Relaxed crystal structures

Sr2FeO3Cl (P4/nmm), relaxed in r2SCAN+U:
{"group": "P4/nmm", "origin": 2, "cell": {"a": 3.931, "c": 14.377}, "sites": [["Sr", "2c", 0.75, 0.75, 0.0958], ["Sr", "2c", 0.75, 0.75, 0.343], ["Fe", "2c", 0.25, 0.25, 0.2063], ["O", "4f", 0.75, 0.25, 0.2297], ["O", "2c", 0.25, 0.25, 0.0744], ["Cl", "2c", 0.25, 0.25, 0.4236]]}

Sr2FeInO5 (Ima2), relaxed in r2SCAN+U:
{"group": "Ima2", "cell": {"a": 15.275, "b": 6.017, "c": 5.782}, "sites": [["Sr", "8c", 0.1124, 0.0214, 0.497], ["In", "4a", 0, 0, 0.0062], ["Fe", "4b", 0.25, 0.9281, 0.9729], ["O", "8c", 0.9841, 0.2546, 0.2525], ["O", "8c", 0.1459, 0.075, 0.0351], ["O", "4b", 0.25, 0.8414, 0.6522]]}

Sr2AgFeO5 (Ima2), relaxed in r2SCAN+U:
{"group": "Ima2", "cell": {"a": 15.653, "b": 5.959, "c": 5.606}, "sites": [["Sr", "8c", 0.1107, 0.0246, 0.497], ["Ag", "4a", 0, 0, 0.005], ["Fe", "4b", 0.25, 0.9264, 0.9667], ["O", "8c", 0.9863, 0.2545, 0.2508], ["O", "8c", 0.1503, 0.0719, 0.0359], ["O", "4b", 0.25, 0.8528, 0.6344]]}

Sr4Fe2O6(CO3) (Fmm2), relaxed in r2SCAN+U:
{"group": "Fmm2", "cell": {"a": 28.451, "b": 5.494, "c": 5.515}, "sites": [["Sr", "8d", 0.0759, 0, 0.5], ["Sr", "8d", 0.2015, 0, 0.4978], ["Fe", "8d", 0.1452, 0, -0.0021], ["C", "4a", 0, 0, 0.0439], ["O", "4a", 0, 0, 0.2765], ["O", "8d", 0.0398, 0, 0.9305], ["O", "16e", 0.1331, 0.249, 0.2488], ["O", "8d", 0.2121, 0, -0.0027]]}

Sr2FeO2(CO3) (Amm2), relaxed in r2SCAN+U:
{"group": "Amm2", "cell": {"a": 7.8, "b": 5.622, "c": 5.617}, "sites": [["Sr", "4c", 0.2796, 0, 0.5], ["Fe", "2b", 0.5, 0, 0.0043], ["C", "2a", 0, 0, 0.0325], ["O", "2a", 0, 0, 0.262], ["O", "4c", 0.144, 0, 0.9194], ["O", "4e", 0.5, 0.2488, 0.253]]}

SrFeSn2O6 (P63/mcm), relaxed in r2SCAN+U:
{"group": "P6_3/mcm", "cell": {"a": 5.417, "c": 11.748}, "sites": [["Sr", "2a", 0, 0, 0.25], ["Fe", "2b", 0, 0, 0], ["Sn", "4d", "1/3", "2/3", 0], ["O", "12k", 0.34, 0, 0.0916]]}

Sr2FeSnO5 (Ima2), relaxed in r2SCAN+U:
{"group": "Ima2", "cell": {"a": 15.583, "b": 5.838, "c": 5.756}, "sites": [["Sr", "8c", 0.1182, 0.0149, 0.497], ["Sn", "4a", 0, 0, 0.0061], ["Fe", "4b", 0.25, 0.936, 0.9746], ["O", "8c", 0.9853, 0.2546, 0.253], ["O", "8c", 0.1304, 0.0577, 0.0238], ["O", "4b", 0.25, 0.8681, 0.6371]]}

Sr2FeInO5 (Ima2), relaxed in r2SCANh:
{"group": "Ima2", "cell": {"a": 15.222, "b": 5.994, "c": 5.767}, "sites": [["Sr", "8c", 0.1127, 0.0202, 0.497], ["In", "4a", 0, 0, 0.0059], ["Fe", "4b", 0.25, 0.9286, 0.9735], ["O", "8c", 0.9839, 0.2542, 0.2526], ["O", "8c", 0.146, 0.0752, 0.0335], ["O", "4b", 0.25, 0.8381, 0.6556]]}

Sr2FeInO5 (Pnma), relaxed in r2SCAN+U:
{"group": "Pnma", "cell": {"a": 5.802, "b": 15.31, "c": 5.981}, "sites": [["Sr", "8d", 0.4764, 0.1143, 0.0161], ["In", "4a", 0, 0, 0], ["Fe", "4c", 0.9661, 0.25, 0.9325], ["O", "8d", 0.2744, 0.9819, 0.2257], ["O", "8d", 0.0296, 0.1458, 0.0787], ["O", "4c", 0.6511, 0.25, 0.8348]]}

Sr2FeInO5 (Ima2), relaxed in r2SCAN+U:
{"group": "Ima2", "cell": {"a": 16.46, "b": 5.626, "c": 5.52}, "sites": [["Sr", "8c", 0.104, 0.014, 0.498], ["Fe", "4a", 0, 0, 0.0022], ["In", "4b", 0.25, 0.9442, 0.9553], ["O", "8c", 0.9943, 0.2519, 0.2514], ["O", "8c", 0.1322, 0.0391, 0.0177], ["O", "4b", 0.25, 0.9129, 0.5723]]}
